Relaxed structures: amorphous Ge22Si11Se67

A learned potential made each cell by melting and quenching, and set its density. DFT then relaxed only the atoms.

A cell of the glass (Ge18Se54Si9), relaxed in r2SCAN-D3:
81
Lattice="13.9138 0 0 0 13.9138 0 0 0 13.9138" pbc="T T T"
Se 12.412 8.45 0.179
Ge 2.507 11.429 0.277
Se 1.766 13.629 0.456
Ge 12.383 11.157 0.682
Se 8.032 12.884 0.737
Ge 5.883 12.093 1.528
Se 9.878 1.523 2.028
Se 2.133 10.582 2.399
Si 8.732 11.653 2.531
Se 10.82 10.798 2.621
Se 6.93 10.263 2.713
Ge 2.316 13.091 2.858
Se 2.172 2.868 2.963
Se 12.742 4.074 3
Se 9.235 5.353 3.049
Se 4.804 13.549 2.967
Ge 10.5 3.371 3.42
Se 13.106 0.021 3.59
Se 3.651 6.756 3.715
Se 7.14 4.614 3.764
Ge 0.057 2.33 3.967
Ge 10.319 0.426 4.128
Se 8.633 12.76 4.582
Se 3.601 2.944 4.809
Se 7.221 8.073 5.033
Se 3.63 8.531 5.259
Se 10.222 2.332 5.531
Ge 3.519 5.225 5.502
Ge 7.153 5.826 5.818
Si 13.66 13.785 5.852
Se 13.674 9.004 5.954
Se 0.202 2.067 6.311
Si 1.781 8.061 6.493
Se 1.54 12.574 6.539
Se 11.754 12.879 6.62
Se 1.544 5.8 6.731
Se 6.047 11.158 6.805
Se 9.135 5.314 7.023
Si 7.387 9.285 6.956
Se 5.261 5.258 7.128
Se 9.566 9.898 7.315
Ge 0.558 10.608 7.52
Se 8.248 3.389 8.115
Se 2.408 9.338 8.292
Se 6.612 0.443 8.614
Se 3.17 2.282 8.795
Se 6.872 8.122 8.844
Si 6.2 12.097 8.901
Ge 12.297 13.045 8.939
Se 13.08 10.879 9.422
Ge 8.743 9.478 9.487
Se 13.809 0.794 9.688
Ge 4.59 0.677 9.814
Se 11.596 3.7 9.808
Se 4.078 12.283 9.826
Se 10.355 0.01 9.923
Si 9.355 3.762 10.062
Se 10.627 8.393 10.465
Se 7.734 11.385 10.498
Si 11.876 1.568 10.679
Se 8.436 5.791 10.71
Se 3.761 5.416 10.817
Se 0.234 7.051 10.807
Si 3.138 3.203 10.892
Se 8.499 2.219 11.477
Ge 6.579 4.087 11.587
Si 1.732 5.694 11.889
Se 4.462 1.668 11.998
Se 1.143 3.476 11.982
Se 1.381 10.472 12.25
Ge 10.542 9.203 12.696
Se 10.796 11.49 12.679
Ge 0.54 8.356 12.773
Se 12.022 1.499 12.919
Ge 8.904 6.007 13.111
Se 11.016 5.09 13.411
Se 4.799 11.279 13.511
Ge 10.024 2.808 13.557
Se 8.632 8.274 13.764
Se 7.025 4.844 13.904
Se 1.919 6.776 13.898

A cell of the glass (Ge18Se55Si9), relaxed in r2SCAN-D3:
82
Lattice="13.9748 0 0 0 13.9748 0 0 0 13.9748" pbc="T T T"
Si 7.724 9.186 0.148
Se 4.251 12.458 0.155
Se 13.481 7.913 0.371
Se 7.978 11.424 0.503
Se 13.398 0.582 0.656
Ge 12.863 12.242 0.857
Se 9.452 1.895 1.098
Se 3.17 8.552 1.723
Se 0.898 11.429 1.805
Se 7.672 7.813 1.947
Ge 0.841 9.069 1.946
Se 3.939 4.547 1.968
Se 10.952 9.703 2.024
Se 6.149 1.333 2.15
Ge 11.725 0.706 2.343
Se 10.984 12.257 2.392
Si 8.093 2.214 2.955
Ge 3.192 6.601 3.023
Si 9.207 8.978 3.215
Se 2.733 0.807 3.346
Se 7.838 4.397 3.557
Ge 5.467 4.652 3.747
Se 0.959 6.107 3.688
Si 4.847 1.049 4.004
Se 12.515 2.201 4.018
Se 0.156 8.271 4.07
Se 8.111 10.778 4.088
Se 8.819 0.686 4.498
Se 9.972 7.282 4.548
Se 4.963 6.725 4.641
Se 1.825 11.281 5.297
Ge 2.852 13.229 5.251
Se 5.29 13.314 5.364
Ge 10.812 1.557 5.543
Se 5.235 2.876 5.487
Se 11.403 10.76 5.763
Se 5.279 10.097 6.071
Ge 10.522 8.636 6.401
Ge 7.593 10.378 6.364
Se 10.487 3.695 6.48
Se 2.387 8.084 6.733
Se 2.005 0.677 7.042
Ge 3.348 2.578 7.182
Se 1.729 4.326 7.233
Se 11.607 0.076 7.269
Si 10.476 12.045 7.385
Se 8.234 12.472 7.354
Se 8.499 8.641 7.646
Se 12.13 7.582 7.72
Ge 4.437 8.705 7.76
Se 9.045 3.065 8.197
Ge 2.81 6.278 8.191
Se 5.19 6.486 8.354
Se 0.594 10.537 8.757
Se 4.805 2.685 9.02
Ge 12.539 9.462 9.165
Ge 0.016 2.688 9.292
Se 10.849 11.124 9.444
Se 4.142 10.034 9.682
Se 12.543 4.546 9.921
Ge 10.279 3.917 10.052
Se 1.744 6.81 10.242
Ge 1.984 9.199 10.154
Se 9.295 6.062 10.258
Ge 3.297 1.975 10.761
Se 2.762 13.642 10.753
Se 1.444 3.346 11.148
Se 12.564 8.144 11.127
Se 6.364 12.632 11.344
Se 9.691 2.285 11.698
Si 4.519 13.661 12.215
Se 1.791 10.02 12.365
Se 4.782 1.932 12.602
Ge 9.272 6.344 12.588
Se 9.411 8.675 12.691
Si 13.574 9.455 12.679
Se 12.224 11.296 12.781
Se 5.721 9.152 13.025
Si 6.066 11.398 13.238
Se 7.516 4.929 13.432
Si 9.39 3.632 13.519
Se 11.016 5.199 13.757

A cell of the glass (Ge18Se55Si9), relaxed in r2SCAN-D3:
82
Lattice="13.9748 0 0 0 13.9748 0 0 0 13.9748" pbc="T T T"
Se 3.482 9.02 0.07
Se 7.144 8.986 0.237
Se 0.193 10.685 0.251
Ge 7.645 11.291 0.412
Ge 4.244 6.815 0.5
Se 13.236 1.265 0.598
Si 1.282 8.702 0.617
Se 8.633 1.316 0.664
Se 13.965 3.491 0.656
Se 7.723 4.707 0.771
Se 5.791 12.631 0.919
Se 2.525 5.301 1.093
Se 9.785 11.598 1.407
Se 11.235 5.877 1.821
Ge 7.229 2.723 1.994
Se 4.93 2.101 2.136
Se 5.565 6.533 2.47
Ge 6.943 8.499 2.539
Ge 12.743 4.309 2.572
Se 2.849 12.002 2.658
Si 13.566 1.088 2.848
Se 0.842 8.399 2.794
Si 5.127 12.044 3.018
Ge 1.885 6.301 3.154
Se 1.735 1.678 3.424
Ge 9.445 5.548 3.564
Se 13.503 12.927 3.639
Se 11.954 2.408 3.789
Se 8.827 7.991 3.769
Se 5.972 10.147 3.969
Si 1.735 13.463 4.026
Si 5.589 1.596 4.28
Se 7.605 2.719 4.336
Se 0.386 4.898 4.26
Se 3.715 6.69 4.636
Se 5.958 13.354 4.705
Se 12.302 7.586 4.986
Se 10.964 5.754 5.548
Se 9.674 10.977 5.484
Se 4.425 2.595 5.998
Ge 11.157 9.208 6.22
Se 2.414 13.168 6.183
Se 11.075 0.196 6.603
Se 2.155 6.763 6.574
Si 2.794 1.298 7.007
Se 12.827 10.741 7.006
Si 10.905 11.954 7.121
Se 0.936 2.564 7.204
Se 6.157 6.684 7.364
Se 9.949 7.963 7.84
Se 6.67 10.354 7.83
Ge 3.921 6.484 8.047
Se 11.764 3.425 8.64
Ge 11.577 1.07 8.73
Ge 8.752 9.721 8.824
Si 6.144 8.423 8.894
Ge 1.139 4.286 9.034
Se 3.605 0.714 9.082
Se 13.728 13.73 9.075
Se 9.97 11.727 9.243
Se 3.732 4.539 9.411
Se 3.932 8.344 9.644
Se 7.846 4.012 9.892
Se 9.845 0.835 10.301
Ge 10.046 3.202 10.312
Ge 1.614 0.854 10.355
Se 13.736 10.086 10.401
Se 7.724 8.356 10.527
Ge 13.65 12.318 11.105
Se 0.996 2.914 11.153
Ge 3.185 6.277 11.273
Se 7.267 2.505 11.613
Se 1.695 13.148 12.029
Se 8.199 11.896 12.164
Se 10.624 3.978 12.492
Se 5.205 5.841 12.547
Se 10.812 9.054 12.636
Ge 13.151 9.31 12.574
Se 11.997 12.94 12.69
Ge 10.317 11.319 13.07
Se 0.185 7.262 13.157
Si 8.661 3.188 13.334

A cell of the glass (Ge18Se55Si9), relaxed in r2SCAN-D3:
82
Lattice="13.9748 0 0 0 13.9748 0 0 0 13.9748" pbc="T T T"
Se 8.371 9.302 0.097
Si 0.321 11.786 0.423
Si 0.008 8.259 0.467
Se 4.941 11.029 0.702
Ge 10.877 12.738 0.893
Se 2.615 4.851 0.988
Se 13.087 13.625 0.967
Ge 8.608 5.6 1.406
Ge 3.09 9.656 1.515
Si 12.393 6.159 1.735
Se 8.368 3.298 1.806
Se 9.666 0.482 1.99
Ge 3.417 2.864 2.022
Se 12.723 3.921 2.095
Se 6.532 6.286 2.322
Se 1.527 11.279 2.296
Se 10.557 10.996 2.447
Se 10.331 6.846 2.481
Se 13.746 7.748 2.682
Se 1.649 1.622 3.011
Se 3.555 8.187 3.314
Ge 6.83 4.162 3.391
Ge 9.647 12.809 3.745
Ge 0.356 3.451 3.825
Se 4.888 2.904 3.854
Se 7.338 8.998 4.203
Se 7.326 12.817 4.197
Ge 10.762 1.902 4.409
Se 1.622 5.24 4.674
Si 5.173 8.711 4.9
Se 11.136 9.467 5.351
Se 7.943 4.271 5.481
Se 10.984 13.588 5.469
Ge 7.133 10.928 5.584
Se 8.702 2.038 5.663
Se 13.495 2.656 5.913
Se 4.803 6.732 5.952
Se 4.819 10.604 6.126
Se 0.291 7.928 6.432
Si 0.965 4.295 6.679
Si 12.813 9.592 6.932
Se 8.764 7.11 7.025
Se 13.904 11.594 7.01
Ge 2.331 9.18 7.277
Ge 9.849 9.213 7.316
Se 2.95 3.55 7.584
Se 8.378 11.044 7.607
Se 13.89 5.621 8.213
Ge 5.215 7.308 8.319
Se 1.119 10.673 8.842
Se 11.628 9.274 8.875
Ge 8.525 6.292 9.229
Se 3.141 7.791 9.212
Se 13.64 3.491 9.429
Se 10.127 4.56 9.372
Se 9.457 0.657 9.626
Ge 1.978 3.134 9.697
Se 6.331 5.439 9.677
Se 2.531 0.85 10.169
Se 12.919 0.053 10.446
Ge 9.068 2.813 10.59
Se 8.9 8.232 10.582
Se 4.494 11.203 10.67
Se 6.787 3.14 10.793
Se 3.051 4.552 11.323
Ge 10.83 0.386 11.534
Se 6.687 11.36 11.548
Ge 0.829 0.533 11.775
Si 7.931 7.644 12.54
Se 5.617 7.816 12.502
Ge 4.388 12.76 12.508
Se 10.401 2.445 12.599
Se 1.658 12.35 12.582
Se 10.102 12.378 12.664
Se 8.834 5.653 13.03
Se 0.52 2.392 13.189
Si 2.609 3.37 13.204
Si 6.315 9.832 13.247
Se 12.843 6.545 13.473
Se 2.195 8.363 13.713
Se 12.897 10.128 13.676
Se 4.194 1.884 13.965

A cell of the glass (Ge18Se55Si9), relaxed in r2SCAN-D3:
82
Lattice="13.9748 0 0 0 13.9748 0 0 0 13.9748" pbc="T T T"
Ge 11.439 13.937 0.017
Se 2.894 10.102 0.061
Se 0.401 4.634 0.266
Se 9.316 0.782 0.664
Si 9.762 6.214 0.73
Ge 6.275 5.824 0.841
Si 12.546 5.788 0.974
Se 2.615 2.341 1.308
Se 10.838 4.433 1.666
Se 6.171 3.668 1.816
Se 12.89 0.284 1.866
Se 5.85 9.567 1.921
Se 3.617 0.331 2.023
Se 13.634 10.532 2.073
Se 9.256 7.825 2.271
Ge 6.937 7.495 2.502
Ge 0.899 5.141 2.567
Ge 3.979 3.66 2.723
Se 13.412 6.986 2.725
Se 10.11 11.767 2.765
Si 9.368 13.931 2.797
Si 12.371 12.235 2.883
Se 3.092 5.851 3.101
Se 7.192 0.28 3.417
Ge 2.084 0.114 3.92
Se 0.04 3.323 3.855
Ge 0.734 10.815 4.216
Se 2.888 11.76 4.259
Se 10.473 1.159 4.426
Ge 4.598 9.022 4.392
Se 6.143 6.954 4.594
Se 13.082 12.358 5.037
Se 3.717 3.345 5.057
Se 6.358 10.739 5.073
Ge 8.25 1.395 5.239
Se 0.999 8.698 5.268
Se 8.047 3.787 5.464
Se 13.339 4.688 5.64
Se 3.881 1.043 5.738
Si 6.392 9.716 7.046
Se 0.3 1.159 7.059
Se 7.306 0.362 7.181
Se 4.329 8.736 7.183
Se 10.034 11.982 7.171
Se 8.12 8.206 7.35
Se 12.258 9.172 7.439
Si 0.587 9.353 7.431
Ge 0.302 3.492 7.463
Si 2.508 1.36 7.683
Se 7.45 3.973 7.698
Se 1.075 11.485 7.898
Ge 3.521 11.728 8.046
Se 2.545 3.584 8.29
Se 11.156 5.342 8.346
Si 9.144 13.697 8.317
Se 10.793 1.488 8.396
Se 1.298 7.652 8.738
Ge 9.538 3.663 8.763
Ge 11.319 10.838 8.825
Se 6.734 11.138 8.846
Se 3.302 0.05 9.266
Se 12.98 4.276 9.354
Ge 8.087 9.274 9.436
Ge 3.641 7.999 9.477
Se 12.488 12.63 9.814
Se 3.759 10.51 10.393
Se 10.09 9.725 10.551
Se 8.776 13.473 10.569
Ge 10.29 1.317 10.813
Se 6.894 7.844 10.878
Se 9.196 3.392 11.085
Se 13.828 9.568 11.537
Si 13.126 11.715 11.814
Ge 1.956 10.654 11.92
Se 12.205 1.365 12.212
Se 1.057 12.811 12.394
Se 6.927 9.313 12.713
Se 8.09 5.55 13.341
Se 11.403 11.664 13.332
Se 11.461 7.093 13.434
Se 4.376 6.524 13.564
Ge 4.876 8.825 13.827

A cell of the glass (Ge18Se54Si9), relaxed in r2SCAN-D3:
81
Lattice="13.9138 0 0 0 13.9138 0 0 0 13.9138" pbc="T T T"
Se 3.127 13.253 0.13
Se 6.559 13.682 0.091
Si 0.873 4.197 0.167
Se 3.227 6.645 0.476
Se 5.37 9.81 0.619
Se 13.287 0.1 0.753
Ge 7.757 9.926 0.755
Ge 1.07 12.401 0.813
Se 8.467 7.631 0.864
Ge 10.838 7.856 0.954
Ge 5.032 12.111 1.034
Se 8.674 2.458 1.108
Ge 7.074 4.371 1.246
Se 11.549 10.094 1.403
Se 4.932 3.065 1.619
Se 11.638 5.984 2.196
Se 1.164 4.083 2.449
Ge 2.347 6.137 2.616
Se 8.451 11.161 2.69
Se 1.036 11.216 2.801
Se 0.875 7.887 3.291
Se 5.124 12.694 3.338
Ge 8.827 2.512 3.412
Se 11.418 12.758 3.487
Ge 5.051 3.991 3.719
Se 7.458 4.501 3.942
Se 11.109 2.849 3.964
Si 12.892 6.818 3.979
Se 6.523 10.917 3.963
Si 13.623 12.582 4.033
Se 4.17 6.186 4.118
Se 0.542 0.762 4.321
Se 8.483 0.611 4.826
Ge 10.87 0.698 4.922
Se 4.031 2.48 5.184
Se 11.643 8.266 5.235
Se 13.322 5.155 5.483
Se 13.897 11.588 6.056
Si 0.093 13.838 6.409
Ge 11.953 6.538 6.873
Se 11.921 0.627 7.078
Si 4.675 3.152 7.304
Se 6.031 4.963 7.481
Se 9.836 5.661 7.468
Se 4.047 11.146 7.541
Se 5.585 1.045 7.572
Se 1.775 0.612 7.738
Se 3.178 7.515 7.991
Se 9.162 2.207 8.432
Se 2.988 3.841 8.689
Se 13.081 7.417 8.74
Ge 2.681 12.58 8.821
Si 4.33 5.743 8.9
Se 6.571 8.694 8.886
Si 4.402 9.255 8.948
Se 12.645 3.586 8.99
Si 10.409 4.048 8.994
Se 0.906 11.07 9.351
Ge 0.113 5.452 9.749
Ge 5.644 0.529 9.864
Se 7.059 12.55 9.972
Ge 8.573 2.271 10.729
Se 3.55 13.728 10.714
Se 13.848 0.488 10.829
Se 4.892 5.9 11.046
Se 6.246 2.435 11.142
Se 9.598 4.374 11.144
Se 3.916 9.629 11.093
Ge 13.748 12.061 11.166
Ge 5.989 8.188 11.301
Se 11.522 11.403 11.568
Se 9.598 0.562 12.057
Ge 7.832 12.85 12.18
Se 11.771 7.821 12.644
Se 8.625 10.629 12.568
Ge 0.103 1.563 12.929
Se 2.201 2.632 13.05
Se 0.682 10.593 13.029
Si 12.284 9.964 13.16
Se 1.156 6.332 13.326
Se 12.7 3.481 13.43
